Relaxed structures: Imm2 Cu2GeTe3(010) on F-43m GaSb(110)

1 cell of Cu2GeTe3(010) on 1 of GaSb(110), with [100] along [1-10]; the film is strained by +3.8% and +0.9% in the plane and −1.8% along its normal. The learned potential PET-MAD placed the film on the substrate, for up to three pairs of terminations. DFT then relaxed up to 6 Å on each side of the interface, with the rest of the substrate held and the rest of the film rigid, and the same atoms of each slab alone.

The strained slab of Imm2 Cu2GeTe3(010) alone (4 Cu, 2 Ge and 6 Te atoms), relaxed in r2SCAN+rVV10:
12
Lattice="4.3202 0 0 0 6.1097 0 0 0 24" pbc="T T F"
Te 4.311 4.683 6.746
Cu 2.151 3.612 7.422
Te 2.15 1.62 8.914
Ge 4.311 6.045 8.93
Cu 2.149 3.183 10.967
Te 4.309 4.572 11.092
Te 2.145 1.522 12.93
Cu 4.306 0.129 13.057
Ge 2.145 2.994 15.088
Te 4.305 4.635 15.083
Cu 4.305 0.557 16.554
Te 2.144 1.638 17.27
